Relaxed structures: CuSn on amorphous HfO2

The learned potential PET-MAD made the oxide and the electrode by melting and quenching. DFT then relaxed the atoms toward forces of 0.1 eV/Å.

A periodic stack of oxide and electrode (Cu32Hf42O84Sn31), relaxed in r2SCAN:
189
Lattice="10.5 0 0 0 10.5 0 0 0 27.1438" pbc="T T T"
O 6.747 0.549 0.057
O 9.431 10.312 0.227
Hf 2.602 1.505 0.333
O 8.348 3.003 0.498
O 1.362 5.466 0.558
Hf 5.679 6.609 0.554
Hf 6.377 2.472 0.683
Hf 5.166 9.946 0.664
O 3.999 8.244 0.949
O 3.865 5.823 1.01
O 1.089 8.097 0.987
O 6.649 8.427 1.097
O 9.433 5.133 1.258
O 4.507 1.41 1.379
O 9.184 7.908 1.462
Hf 10.233 3.256 1.648
O 1.917 0.131 1.71
Hf 10.371 9.653 1.856
O 1.781 2.722 1.979
O 6.94 5.931 2.022
Hf 3.371 4.161 2.087
Hf 0.163 6.509 2.116
O 5.332 3.676 2.202
O 10.084 1.331 2.393
O 6.951 1.824 2.607
O 5.187 9.94 2.701
Hf 7.567 7.838 2.926
O 8.513 9.784 2.95
O 0.537 4.681 3.183
O 2.005 7.187 3.205
Hf 3.677 8.572 3.224
Hf 1.726 1.167 3.515
Hf 6.895 4.308 3.488
O 5.276 7.473 3.52
Hf 5.175 1.356 3.552
O 8.738 3.348 3.687
Hf 8.517 1.102 3.821
O 3.392 2.475 3.775
O 3.407 5.051 3.829
O 9.207 6.843 3.755
O 0.652 9.795 3.838
O 3.379 10.492 4.256
O 5.694 3.28 4.727
O 0.461 2.026 4.787
O 6.928 5.789 4.772
O 6.657 0.645 4.869
O 7.262 8.279 4.922
Hf 0.004 3.924 4.972
Hf 2.299 6.365 5.074
O 3.46 8.031 5.252
Hf 3.829 3.673 5.467
O 9.082 0.234 5.582
Hf 5.447 7.168 5.637
O 1.803 4.416 5.746
O 0.553 7.269 5.651
Hf 0.156 9.273 5.742
Hf 8.613 6.672 5.821
O 4.186 5.633 6.142
O 9.329 4.894 6.202
O 3.889 1.805 6.323
Hf 7.369 9.782 6.268
Hf 3.645 10.359 6.356
O 5.364 9.201 6.465
O 1.724 10.073 6.531
O 8.987 8.496 6.736
O 6.84 6.795 7.143
Sn 1.831 6.328 9.146
Sn 6.964 0.222 9.194
Sn 6.457 6.326 9.23
Sn 0.442 9.109 9.199
Sn 3.55 10.323 9.434
Sn 8.397 4.244 9.944
Sn 8.173 8.309 10.32
Cu 9.513 0.55 10.486
Cu 2.696 4.24 10.685
Cu 0.332 4.716 10.707
Sn 1.425 1.915 10.776
Cu 4.281 6.298 10.763
Cu 2.662 8.276 10.769
Cu 5.289 8.724 10.799
Cu 7.437 2.072 10.89
Cu 5.324 0.78 11.15
Cu 10.493 7.188 11.058
Sn 5.05 3.462 11.265
Cu 7.486 10.192 11.928
Cu 3.144 10.468 11.993
Sn 0.754 9.531 12.166
Sn 2.045 6.153 12.359
Cu 7.237 3.934 12.568
Sn 9.147 5.631 12.691
Sn 9.275 1.976 12.752
Cu 3.923 7.955 12.844
Cu 9.011 8.299 12.814
Cu 0.741 3.743 13.042
Cu 6.462 1.612 13.201
Sn 5.852 6.127 13.243
Cu 5.254 9.888 13.184
Cu 1.382 1.305 13.422
Sn 3.931 1.473 13.988
Cu 5.398 3.656 14.249
Cu 9.868 10.251 14.279
Sn 7.372 9.488 14.509
Sn 2.694 4.239 14.642
Cu 7.83 2.822 14.799
Cu 9.73 4.576 15.047
Cu 5.164 8.226 15.033
Sn 9.955 7.321 15.07
Cu 10.393 2.168 15.189
Sn 2.622 7.829 15.183
Cu 4.61 5.711 15.645
Cu 6.02 1.35 15.687
Sn 1.605 0.126 15.751
Cu 6.89 6.761 15.936
Cu 8.48 0.721 16.156
Sn 6.341 3.985 16.823
Cu 9.996 9.28 16.901
Cu 8.886 3.048 16.971
Cu 2.42 5.935 16.981
Cu 5.184 9.941 17.095
Sn 1.009 3.794 17.224
Sn 3.887 1.759 17.279
Sn 8.739 5.62 17.406
Sn 4.777 7.407 17.725
Sn 7.59 8.74 17.663
Sn 10.34 1.097 18.075
Sn 6.917 1.238 18.275
Sn 0.588 7.285 18.314
Sn 2.761 9.706 18.468
Sn 4.048 4.639 18.589
O 7.189 4.24 20.239
O 2.622 0.459 20.349
O 10.37 6.37 20.273
O 7.423 7.649 20.618
Hf 8.229 5.88 20.657
Hf 1.177 1.788 20.942
O 1.618 3.726 21.139
O 5.283 9.666 21.065
O 9.897 1.497 21.543
O 4.528 2.494 21.712
Hf 4.011 0.394 21.834
Hf 6.242 3.715 21.886
Hf 0.845 5.59 21.869
Hf 6.747 8.777 22.091
O 9.37 5.199 22.226
O 8.795 9.492 22.24
O 6.816 5.592 22.331
O 2.861 5.667 22.439
O 2.183 1.583 22.683
O 7.726 2.781 22.776
Hf 3.025 3.554 22.818
O 2.875 9.228 22.825
Hf 8.68 0.875 22.992
O 6.699 0.237 23.059
O 0.863 7.289 23.067
O 5.13 7.625 23.194
O 4.918 4.289 23.585
Hf 3.103 7.353 23.61
O 0.829 4.302 23.65
O 7.819 7.732 23.695
Hf 9.833 8.449 23.719
Hf 9.175 4.034 23.836
O 4.321 0.577 23.889
O 0.228 10.249 24.108
Hf 6.458 6.402 24.216
O 9.616 2.184 24.387
Hf 2.591 10.301 24.584
O 2.869 3.228 24.789
O 7.522 4.702 24.8
Hf 6.035 0.453 25.024
O 8.248 0.054 25.059
O 2.402 5.981 25.324
O 2.729 8.446 25.356
Hf 4.652 4.068 25.595
O 9.617 8.145 25.624
O 5.759 2.385 25.746
O 9.864 4.787 25.656
O 4.967 6.177 25.671
Hf 10.086 0.893 25.817
Hf 1.358 4.345 25.771
O 6.049 9.104 25.823
O 1.499 0.494 26.125
O 3.932 0.273 26.338
O 7.399 6.804 26.399
Hf 8.052 8.871 26.605
Hf 8.206 4.967 26.81
O 0.521 2.627 26.917
O 3.293 3.465 27.128
O 6.165 4.481 27.096
Hf 2.508 7.131 27.092

A periodic stack of oxide and electrode (Cu32Hf42O84Sn31), relaxed in r2SCAN:
189
Lattice="10.5 0 0 0 10.5 0 0 0 27.1539" pbc="T T T"
O 4.496 8.892 0.044
O 5.235 3.263 0.075
Hf 0.884 10.475 0.292
O 0.299 8.545 0.362
O 9.044 0.048 0.64
Hf 4.547 5.206 0.673
O 8.96 6.842 0.707
O 2.753 6.897 0.739
Hf 7.564 3.247 0.795
O 7.052 8.651 0.764
O 6.774 5.056 0.915
Hf 3.565 2.364 1.14
O 5.265 0.879 1.208
Hf 0.647 6.78 1.251
O 9.502 2.901 1.747
O 2.265 9.554 1.706
O 1.625 3.027 1.766
Hf 7.226 6.887 1.787
O 5.178 6.819 1.873
Hf 3.882 8.411 1.961
O 0.494 0.552 2.257
O 4.068 4.143 2.264
Hf 9.021 0.904 2.538
O 7.273 2.289 2.595
O 10.421 5.4 2.585
O 0.311 7.821 3.031
O 3.773 1.769 3.086
Hf 5.692 0.975 3.221
O 7.439 10.304 3.166
O 8.169 7.679 3.346
O 4.728 9.628 3.28
Hf 0.408 3.541 3.401
Hf 1.156 9.551 3.476
O 7.099 5.272 3.701
O 2.888 7.94 3.793
O 1.999 4.845 4.096
Hf 3.582 3.549 4.229
O 9.459 2.095 4.255
Hf 9.708 6.486 4.318
O 9.765 10.057 4.332
O 5.724 2.65 4.541
O 1.733 2.469 4.672
Hf 7.767 3.45 4.663
O 9.536 4.513 4.763
Hf 7.54 9.029 4.786
O 4.353 5.372 5.036
O 2.264 10.228 5.031
O 5.968 0.094 5.234
Hf 2.563 6.547 5.167
O 5.845 8.016 5.157
Hf 6.25 5.998 5.313
Hf 4.168 9.287 5.344
O 0.662 6.892 5.562
O 8.245 7.132 5.772
Hf 9.38 0.831 5.946
O 7.717 1.949 6.168
O 3.822 2.78 6.176
O 6.94 4.431 6.221
Hf 2.293 1.372 6.266
Hf 5.575 1.724 6.422
O 3.467 7.794 6.427
O 8.357 9.693 6.557
O 4.048 0.318 6.756
O 0.455 1.196 6.985
Sn 8.685 7.885 7.808
Sn 1.177 8.348 8.803
Sn 4.497 6.133 8.914
Sn 7.331 4.572 9.243
Sn 6.104 1.652 9.419
Sn 2.868 2.492 9.45
Cu 6.758 7.293 9.44
Sn 10.084 5.619 9.63
Cu 2.09 5.922 9.662
Sn 5.175 9.352 9.664
Cu 2.699 10.28 10.033
Sn 9.714 2.252 10.143
Cu 3.241 7.919 10.693
Cu 9.08 7.989 10.667
Cu 8.059 0.185 10.858
Cu 1.197 3.872 10.866
Sn 0.119 10.035 11.134
Sn 4.933 3.97 11.18
Cu 4.298 1.14 11.446
Cu 0.972 7.38 11.431
Cu 7.601 6.122 11.468
Cu 6.858 8.578 11.538
Cu 7.286 2.572 11.559
Cu 5.177 6.668 11.569
Cu 1.833 1.514 11.722
Cu 9.148 4.289 11.772
Cu 2.832 5.42 11.891
Cu 2.398 9.744 12.418
Cu 4.71 9.084 12.599
Cu 8.713 9.245 12.872
Cu 3.07 3.175 13.028
Sn 6.484 0.359 13.091
Sn 9.667 6.549 13.106
Sn 0.352 3.077 13.274
Cu 5.474 2.713 13.435
Sn 2.938 7.388 13.489
Cu 0.506 8.809 13.694
Cu 3.677 0.83 13.776
Cu 4.554 5.106 13.799
Sn 6.548 7.142 13.82
Sn 7.759 3.881 13.898
Cu 1.157 0.679 14.143
Sn 9.043 0.144 15.027
Cu 8.811 8.02 15.105
Sn 2.124 4.488 15.217
Cu 0.749 6.872 15.208
Cu 4.105 2.636 15.424
Cu 6.774 1.747 15.462
Cu 10.071 2.429 15.615
Cu 5.906 4.246 15.743
Sn 4.82 10.385 16.039
Sn 1.906 9.219 16.092
Sn 4.495 6.427 16.27
Sn 2.004 1.671 16.598
Cu 8.173 3.673 16.579
Sn 9.22 6.018 16.764
Sn 6.732 8.287 16.917
Sn 1.75 6.229 17.601
Sn 9.61 9.075 17.602
Sn 8.261 1.315 17.794
Sn 5.421 2.42 17.785
Sn 10.497 3.418 18.038
Sn 6.6 5.314 18.159
O 3.402 4.5 20.365
O 1.298 9.946 20.434
O 0.872 6.419 20.475
O 3.993 1.102 20.673
Hf 1.545 4.553 20.753
O 8.921 7.924 20.918
Hf 0.529 8.265 21.208
O 7.57 0.594 21.321
O 1.202 2.523 21.252
Hf 4.971 5.051 21.445
O 4.628 7.036 21.372
Hf 2.25 0.783 21.512
O 6.009 3.143 21.596
Hf 5.674 1.051 21.834
O 9.415 4.116 21.923
Hf 8.013 9.277 22.104
O 5.88 9.48 22.112
Hf 8.889 6.182 22.245
O 6.897 5.385 22.275
Hf 4.182 8.528 22.535
O 2.09 8.622 22.587
O 1.735 4.567 22.771
O 9.928 9.485 22.811
O 0.044 7.02 22.889
O 3.776 0.195 23.021
Hf 7.574 3.458 22.951
Hf 0.38 3.008 23.173
O 7.562 7.586 23.215
O 4.363 5.183 23.327
O 1.439 1.265 23.492
O 6.492 1.734 23.652
O 9.103 2.235 23.914
O 8.721 5.188 24.043
Hf 6.216 6.274 24.232
O 4.766 7.884 24.308
Hf 0.599 8.469 24.254
O 3.691 2.777 24.637
O 6.508 4.168 24.606
Hf 2.776 4.77 24.658
Hf 2.948 0.815 24.817
O 2.025 6.705 24.888
O 1.029 3.661 25
Hf 5.566 2.529 25.277
O 9.749 7.461 25.342
O 2.274 9.383 25.374
O 4.87 0.568 25.529
O 10.205 9.975 25.522
Hf 8.915 1.093 25.576
O 7.614 9.912 25.57
Hf 8.964 5.674 25.941
O 4.46 5.88 25.854
O 7.217 6.705 25.875
Hf 3.421 7.694 25.911
O 8.92 3.731 26.548
O 0.057 1.682 26.566
O 7.175 1.728 26.565
Hf 8.826 8.674 26.729
O 2.539 1.188 26.919
O 2.804 4.105 26.915
O 0.346 5.453 26.93
Hf 6.041 10.203 26.922
Hf 0.724 3.499 27.116

A periodic stack of oxide and electrode (Cu32Hf42O84Sn31), relaxed in r2SCAN:
189
Lattice="10.5 0 0 0 10.5 0 0 0 26.7693" pbc="T T T"
Hf 5.736 1.437 0.032
Hf 8.455 4.265 0.095
Hf 8.325 9.105 0.188
O 1.985 0.015 0.359
Hf 5.784 6.459 0.508
O 9.809 7.779 0.626
O 2.177 5.274 0.831
O 4.489 10.414 0.775
O 7.159 0.267 0.98
O 2.585 2.765 1.006
O 10.244 4.747 1.065
O 1.795 7.807 1.197
O 6.843 8.183 1.272
O 0.141 1.942 1.42
O 8.057 2.9 1.476
O 7.402 5.506 1.458
O 4.318 7.954 1.554
O 5.017 2.253 1.786
O 4.702 5.51 1.93
O 9.403 9.901 1.852
Hf 2.895 0.779 2.09
Hf 1.173 3.667 2.054
Hf 8.706 1.248 2.298
Hf 3.027 6.609 2.412
Hf 5.864 9.652 2.368
Hf 0.122 8.373 2.503
O 1.513 9.975 2.839
Hf 4.61 3.758 2.993
O 2.709 4.502 3.318
O 1.121 6.632 3.329
O 4.128 10.244 3.333
O 7.081 0.606 3.377
O 9.008 7.187 3.41
Hf 7.838 5.527 3.487
O 2.055 1.957 3.636
O 5.95 4.853 4.014
O 8.971 4.073 4.081
O 9.598 1.338 4.165
O 6.144 8.92 4.243
O 3.512 7.188 4.327
O 10.285 9.1 4.467
Hf 0.978 0.202 4.667
O 4.47 2.755 4.78
Hf 1.662 6.039 5.166
Hf 4.272 9.102 5.239
Hf 7.159 0.083 5.299
O 0.804 4.207 5.275
O 7.409 6.437 5.332
Hf 9.047 7.723 5.419
Hf 9.581 2.851 5.516
Hf 2.527 3.036 5.555
O 2.449 9.822 5.617
Hf 5.303 5.902 5.771
O 7.552 2.037 5.935
O 3.28 5.017 5.925
O 0.843 1.809 6.025
O 5.362 0.283 6.088
O 0.185 6.874 6.134
O 8.293 9.334 6.25
Hf 5.517 2.495 6.538
O 4.896 7.677 6.516
O 5.808 4.398 6.917
O 3.553 2.417 7.206
Sn 1.12 8.88 8.46
Sn 9.339 3.671 8.626
Sn 3.969 9.587 8.838
Sn 8.719 8.116 9.06
Sn 9.767 0.741 9.232
Sn 1.246 5.95 9.173
Sn 6.628 1.875 9.342
Sn 3.11 1.847 9.394
Sn 4.79 5.534 9.888
Cu 7.014 9.8 10.088
Cu 9.224 5.715 10.177
Cu 7.201 4.277 10.333
Cu 0.742 2.643 10.385
Cu 2.655 4.148 10.437
Cu 5.126 8.301 10.607
Cu 1.306 10.215 10.733
Cu 4.992 3.078 11.008
Cu 4.961 0.511 11.057
Cu 0.026 7.56 11.116
Sn 7.171 6.899 11.222
Sn 2.605 7.903 11.324
Cu 9.296 9.688 11.279
Cu 0.618 5.059 11.603
Cu 7.409 1.09 11.736
Sn 9.112 3.169 11.873
Cu 0.093 1.098 12.351
Cu 6.116 4.704 12.6
Cu 4.689 6.906 12.585
Sn 2.718 0.735 12.699
Sn 3.524 4.445 12.852
Cu 8.583 5.418 12.905
Cu 1.253 3.175 12.967
Cu 0.697 9.189 12.974
Sn 5.707 9.402 13.023
Cu 8.785 7.999 13.077
Sn 5.683 2.076 13.484
Sn 8.65 0.095 13.737
Sn 0.365 6.51 13.762
Cu 6.73 6.794 13.897
Cu 2.831 6.927 14.095
Cu 3.064 2.479 14.751
Cu 4.801 5.655 14.798
Cu 4.326 0.315 14.938
Cu 9.891 4.346 14.903
Sn 7.17 4.217 14.985
Cu 1.946 4.698 15.027
Cu 4.809 8.14 15.094
Cu 10.006 8.67 15.134
Cu 7.34 8.798 15.117
Sn 2.22 9.245 15.121
Sn 0.405 2.019 15.217
Cu 8.661 6.517 15.321
Sn 8.284 0.37 16.728
Sn 4.394 3.902 16.729
Sn 3.025 6.648 16.848
Sn 6.37 6.695 16.985
Sn 2.906 1.02 17.136
Cu 8.56 8.209 17.118
Sn 5.55 9.712 17.102
Sn 8.742 3.373 17.295
Sn 10.279 6.329 17.438
Sn 0.361 9.591 17.409
Sn 1.389 3.766 17.598
O 0.146 6.965 19.977
O 2.78 8.84 20.112
O 2.738 3.286 20.344
Hf 0.813 8.843 20.303
O 4.432 0.617 20.395
O 9.197 2.787 20.529
O 0.826 0.525 20.609
O 6.072 8.168 20.691
O 9.351 9.411 20.754
O 7.502 0.603 20.86
Hf 2.605 1.443 20.932
O 6.359 3.389 20.861
O 8.108 5.667 21.001
Hf 9.466 1.011 21.349
O 4.358 5.636 21.329
Hf 4.33 9.182 21.261
Hf 5.857 1.605 21.527
Hf 6.174 6.28 21.493
Hf 8.069 3.773 21.823
Hf 10.214 6.366 21.796
Hf 7.699 9.147 21.885
Hf 3.097 4.292 22.032
O 0.984 8.047 22.237
O 4.079 2.241 22.449
O 1.244 5.067 22.36
O 2.853 10.444 22.434
O 5.8 10.136 22.576
O 1.672 2.469 22.723
O 8.973 7.602 22.784
O 9.414 2.324 23.005
O 3.929 8.197 23.004
O 6.526 7.62 23.096
O 8.562 10.47 23.134
O 9.327 4.935 23.189
O 6.644 5.118 23.181
O 6.813 2.473 23.271
Hf 2.113 8.871 23.696
Hf 0.379 3.651 23.85
O 3.754 4.322 24.006
Hf 2.991 1.319 24.061
Hf 8.031 6.484 24.251
Hf 5.594 8.991 24.397
O 1.256 0.105 24.493
Hf 8.177 1.425 24.528
Hf 5.707 3.989 24.639
O 3.726 9.943 24.916
O 6.474 0.222 25.198
O 1.713 2.47 25.249
O 1.317 4.969 25.185
O 7.536 8.176 25.327
O 4.364 2.257 25.431
O 1.853 7.814 25.411
O 9.619 2.835 25.481
O 9.415 5.918 25.628
O 6.954 5.389 25.689
O 9.251 0.215 25.926
O 7 2.805 25.853
O 4.846 7.758 25.853
Hf 2.926 4.025 26.05
Hf 0.521 1.111 26.266
O 4.726 4.822 26.296
Hf 0.657 6.392 26.572
Hf 3.24 8.83 26.737
